Relaxed structures: Sr5Cu3

In Sr5Cu3, one Cu atom in 12 (8-fold site) was replaced by Mn, Zn or Pd. All runs used one cell of 32 atoms, in which the atoms and the lattice relaxed.

Sr5Cu3 (Fmmm), relaxed in PBEsol:
{"group": "Fmmm", "cell": {"a": 11.303, "b": 11.313, "c": 15.642}, "sites": [["Cu", "8f", 0.25, 0.25, 0.25], ["Cu", "8g", 0.1079, 0, 0], ["Cu", "8h", 0, 0.1079, 0.5], ["Sr", "8e", 0.25, 0.25, 0], ["Sr", "16m", 0, 0.1734, 0.1427], ["Sr", "16n", 0.1734, 0, 0.3573]]}

Sr5Cu3 (Fmmm), relaxed in r2SCAN+rVV10:
{"group": "Fmmm", "cell": {"a": 11.431, "b": 11.433, "c": 15.845}, "sites": [["Cu", "8f", 0.25, 0.25, 0.25], ["Cu", "8g", 0.1057, 0, 0.5], ["Cu", "8h", 0, 0.1058, 0], ["Sr", "8e", 0.25, 0.25, 0], ["Sr", "16m", 0, 0.1739, 0.3571], ["Sr", "16n", 0.1739, 0, 0.1429]]}

Mn substituting for Cu (8-fold site) in Sr5Cu3 (Fmmm), 1 in 12, spin-polarized, relaxed in r2SCAN:
{"group": "C222", "cell": {"a": 11.603, "b": 15.921, "c": 11.619}, "sites": [["Cu", "2b", 0, 0.5, 0], ["Cu", "2c", 0, 0.5, 0.5], ["Cu", "2d", 0, 0, 0.5], ["Cu", "4k", 0.25, 0.25, 0.147], ["Cu", "4k", 0.25, 0.25, 0.3572], ["Cu", "8l", 0.1448, 0.2501, 0.7488], ["Mn", "2a", 0, 0, 0], ["Sr", "4g", 0, 0.241, 0], ["Sr", "4h", 0, 0.2558, 0.5], ["Sr", "8l", 0.0774, 0.3923, 0.2475], ["Sr", "8l", 0.0774, 0.1089, 0.2582], ["Sr", "8l", 0.241, 0.391, 0.9232], ["Sr", "8l", 0.2481, 0.1075, 0.5781]]}

Mn substituting for Cu (8-fold site) in Sr5Cu3 (Fmmm), 1 in 12, spin-polarized, relaxed in PBEsol:
{"group": "C222", "cell": {"a": 11.36, "b": 15.633, "c": 11.374}, "sites": [["Cu", "2b", 0, 0.5, 0], ["Cu", "2c", 0, 0.5, 0.5], ["Cu", "2d", 0, 0, 0.5], ["Cu", "4k", 0.25, 0.25, 0.1439], ["Cu", "4k", 0.25, 0.25, 0.3592], ["Cu", "8l", 0.1423, 0.2502, 0.749], ["Mn", "2a", 0, 0, 0], ["Sr", "4g", 0, 0.2441, 0], ["Sr", "4h", 0, 0.2534, 0.5], ["Sr", "8l", 0.0771, 0.1084, 0.2554], ["Sr", "8l", 0.0773, 0.3923, 0.2483], ["Sr", "8l", 0.244, 0.3915, 0.9234], ["Sr", "8l", 0.249, 0.1073, 0.5779]]}

Mn substituting for Cu (8-fold site) in Sr5Cu3 (Fmmm), 1 in 12, spin-polarized, relaxed in r2SCAN+rVV10:
{"group": "C222", "cell": {"a": 11.524, "b": 15.825, "c": 11.538}, "sites": [["Cu", "2b", 0, 0.5, 0], ["Cu", "2c", 0, 0.5, 0.5], ["Cu", "2d", 0, 0, 0.5], ["Cu", "4k", 0.25, 0.25, 0.1466], ["Cu", "4k", 0.25, 0.25, 0.3578], ["Cu", "8l", 0.1444, 0.2501, 0.7489], ["Mn", "2a", 0, 0, 0], ["Sr", "4g", 0, 0.2414, 0], ["Sr", "4h", 0, 0.2559, 0.5], ["Sr", "8l", 0.0772, 0.1088, 0.2582], ["Sr", "8l", 0.0774, 0.3926, 0.2476], ["Sr", "8l", 0.2411, 0.3912, 0.9233], ["Sr", "8l", 0.2481, 0.1071, 0.5782]]}

Zn substituting for Cu (8-fold site) in Sr5Cu3 (Fmmm), 1 in 12, relaxed in r2SCAN:
{"group": "C222", "cell": {"a": 11.576, "b": 15.899, "c": 11.575}, "sites": [["Cu", "2b", 0, 0.5, 0], ["Cu", "2c", 0, 0.5, 0.5], ["Cu", "2d", 0, 0, 0.5], ["Cu", "4k", 0.25, 0.25, 0.1457], ["Cu", "4k", 0.25, 0.25, 0.3563], ["Cu", "8l", 0.1447, 0.2497, 0.7495], ["Sr", "4g", 0, 0.2439, 0], ["Sr", "4h", 0, 0.2533, 0.5], ["Sr", "8l", 0.0764, 0.3923, 0.2485], ["Sr", "8l", 0.0772, 0.1079, 0.2547], ["Sr", "8l", 0.2446, 0.3919, 0.9232], ["Sr", "8l", 0.2491, 0.1074, 0.5769], ["Zn", "2a", 0, 0, 0]]}

Zn substituting for Cu (8-fold site) in Sr5Cu3 (Fmmm), 1 in 12, relaxed in PBEsol:
{"group": "C222", "cell": {"a": 11.361, "b": 15.606, "c": 11.371}, "sites": [["Cu", "2b", 0, 0.5, 0], ["Cu", "2c", 0, 0.5, 0.5], ["Cu", "2d", 0, 0, 0.5], ["Cu", "4k", 0.25, 0.25, 0.1433], ["Cu", "4k", 0.25, 0.25, 0.3587], ["Cu", "8l", 0.1422, 0.2497, 0.7495], ["Sr", "4g", 0, 0.2439, 0], ["Sr", "4h", 0, 0.2534, 0.5], ["Sr", "8l", 0.0767, 0.3923, 0.2484], ["Sr", "8l", 0.0776, 0.1079, 0.2551], ["Sr", "8l", 0.2442, 0.3919, 0.9228], ["Sr", "8l", 0.249, 0.1074, 0.5773], ["Zn", "2a", 0, 0, 0]]}

Zn substituting for Cu (8-fold site) in Sr5Cu3 (Fmmm), 1 in 12, relaxed in r2SCAN+rVV10:
{"group": "C222", "cell": {"a": 11.496, "b": 15.791, "c": 11.494}, "sites": [["Cu", "2b", 0, 0.5, 0], ["Cu", "2c", 0, 0.5, 0.5], ["Cu", "2d", 0, 0, 0.5], ["Cu", "4k", 0.25, 0.25, 0.1453], ["Cu", "4k", 0.25, 0.25, 0.3566], ["Cu", "8l", 0.1443, 0.2497, 0.7495], ["Sr", "4g", 0, 0.2438, 0], ["Sr", "4h", 0, 0.2533, 0.5], ["Sr", "8l", 0.0762, 0.3925, 0.2484], ["Sr", "8l", 0.0772, 0.1076, 0.2548], ["Sr", "8l", 0.2445, 0.3921, 0.9233], ["Sr", "8l", 0.2492, 0.1072, 0.5768], ["Zn", "2a", 0, 0, 0]]}

Pd substituting for Cu (8-fold site) in Sr5Cu3 (Fmmm), 1 in 12, relaxed in r2SCAN:
{"group": "C222", "cell": {"a": 11.466, "b": 15.937, "c": 11.472}, "sites": [["Cu", "2b", 0, 0.5, 0], ["Cu", "2c", 0, 0.5, 0.5], ["Cu", "2d", 0, 0, 0.5], ["Cu", "4k", 0.25, 0.25, 0.1442], ["Cu", "4k", 0.25, 0.25, 0.3545], ["Cu", "8l", 0.1447, 0.2502, 0.75], ["Pd", "2a", 0, 0, 0], ["Sr", "4g", 0, 0.2543, 0], ["Sr", "4h", 0, 0.2461, 0.5], ["Sr", "8l", 0.0753, 0.1062, 0.2447], ["Sr", "8l", 0.0753, 0.3926, 0.2515], ["Sr", "8l", 0.2447, 0.1063, 0.9246], ["Sr", "8l", 0.2486, 0.3926, 0.5753]]}

Pd substituting for Cu (8-fold site) in Sr5Cu3 (Fmmm), 1 in 12, relaxed in PBEsol:
{"group": "C222", "cell": {"a": 11.273, "b": 15.62, "c": 11.283}, "sites": [["Cu", "2b", 0, 0.5, 0], ["Cu", "2c", 0, 0.5, 0.5], ["Cu", "2d", 0, 0, 0.5], ["Cu", "4k", 0.25, 0.25, 0.1417], ["Cu", "4k", 0.25, 0.25, 0.3572], ["Cu", "8l", 0.1421, 0.2502, 0.7499], ["Pd", "2a", 0, 0, 0], ["Sr", "4g", 0, 0.2538, 0], ["Sr", "4h", 0, 0.2464, 0.5], ["Sr", "8l", 0.0757, 0.1063, 0.2448], ["Sr", "8l", 0.076, 0.3926, 0.2515], ["Sr", "8l", 0.245, 0.1063, 0.9242], ["Sr", "8l", 0.2485, 0.3926, 0.576]]}

Pd substituting for Cu (8-fold site) in Sr5Cu3 (Fmmm), 1 in 12, relaxed in r2SCAN+rVV10:
{"group": "C222", "cell": {"a": 11.389, "b": 15.831, "c": 11.397}, "sites": [["Cu", "2b", 0, 0.5, 0], ["Cu", "2c", 0, 0.5, 0.5], ["Cu", "2d", 0, 0, 0.5], ["Cu", "4k", 0.25, 0.25, 0.1436], ["Cu", "4k", 0.25, 0.25, 0.3549], ["Cu", "8l", 0.1442, 0.2502, 0.75], ["Pd", "2a", 0, 0, 0], ["Sr", "4g", 0, 0.2541, 0], ["Sr", "4h", 0, 0.2462, 0.5], ["Sr", "8l", 0.0752, 0.3928, 0.2514], ["Sr", "8l", 0.0752, 0.106, 0.2449], ["Sr", "8l", 0.2449, 0.106, 0.9246], ["Sr", "8l", 0.2487, 0.3929, 0.5752]]}

Pd substituting for Cu (8-fold site) in Sr5Cu3 (Fmmm), 1 in 12, relaxed in HSE06:
{"group": "C222", "cell": {"a": 11.646, "b": 16.156, "c": 11.652}, "sites": [["Cu", "2b", 0, 0.5, 0], ["Cu", "2c", 0, 0.5, 0.5], ["Cu", "2d", 0, 0, 0.5], ["Cu", "4k", 0.25, 0.25, 0.1412], ["Cu", "4k", 0.25, 0.25, 0.3574], ["Cu", "8l", 0.1417, 0.2504, 0.75], ["Pd", "2a", 0, 0, 0], ["Sr", "4g", 0, 0.2551, 0], ["Sr", "4h", 0, 0.2459, 0.5], ["Sr", "8l", 0.0765, 0.1059, 0.2433], ["Sr", "8l", 0.0772, 0.3929, 0.2519], ["Sr", "8l", 0.2432, 0.1058, 0.9232], ["Sr", "8l", 0.2483, 0.3928, 0.5771]]}

Pd substituting for Cu (8-fold site) in Sr5Cu3 (Fmmm), 1 in 12, relaxed in HSE12s:
{"group": "C222", "cell": {"a": 11.708, "b": 16.242, "c": 11.718}, "sites": [["Cu", "2b", 0, 0.5, 0], ["Cu", "2c", 0, 0.5, 0.5], ["Cu", "2d", 0, 0, 0.5], ["Cu", "4k", 0.25, 0.25, 0.1403], ["Cu", "4k", 0.25, 0.25, 0.3582], ["Cu", "8l", 0.1408, 0.2505, 0.7501], ["Pd", "2a", 0, 0, 0], ["Sr", "4g", 0, 0.256, 0], ["Sr", "4h", 0, 0.2456, 0.5], ["Sr", "8l", 0.0769, 0.1057, 0.2426], ["Sr", "8l", 0.0778, 0.3932, 0.2521], ["Sr", "8l", 0.2423, 0.1055, 0.9227], ["Sr", "8l", 0.2482, 0.393, 0.5777]]}
